Relaxed point defects in HfN4C2 (P42/mnm)

Each is one defect in a periodic cell, named by the atoms that it adds and removes. Nearby atoms may have rearranged, and its site needn't be the most stable one. Unless it was free, the lattice is the bulk crystal's, which may come from another functional.

One interstitial He atom (C8HeHf4N16), relaxed in r2SCAN with the lattice free:
29
Lattice="-0.0008 0.0003 -6.7487 -8.4793 -0.0006 3.3729 0.0008 8.3312 3.374" pbc="T T T"
N -0.821 0.99 -5.062
C -1.678 1.901 -5.065
N -6.822 1.462 -3.397
C -5.967 2.283 -3.415
N -5.063 3.148 -3.43
C -2.268 6.027 -3.352
N -1.421 6.856 -3.37
N -3.163 5.153 -3.339
N -0.836 0.973 -1.703
C -1.756 1.821 -1.702
N -2.626 2.626 -1.7
Hf -4.141 4.12 -1.697
N -5.729 5.536 -1.695
He -4.088 8.302 -1.549
N -3.159 5.15 -0.056
N -6.802 1.442 0.002
C -5.954 2.27 0.021
N -5.058 3.144 0.036
C -2.253 6.013 -0.04
N -1.398 6.833 -0.02
Hf -8.355 8.319 -0.01
N -2.491 2.762 1.68
Hf -4.08 4.177 1.677
N -5.596 5.671 1.674
C -6.466 6.476 1.672
N -7.385 7.325 1.67
Hf -8.345 8.309 3.364
C -6.543 6.397 5.057
N -7.4 7.308 5.059
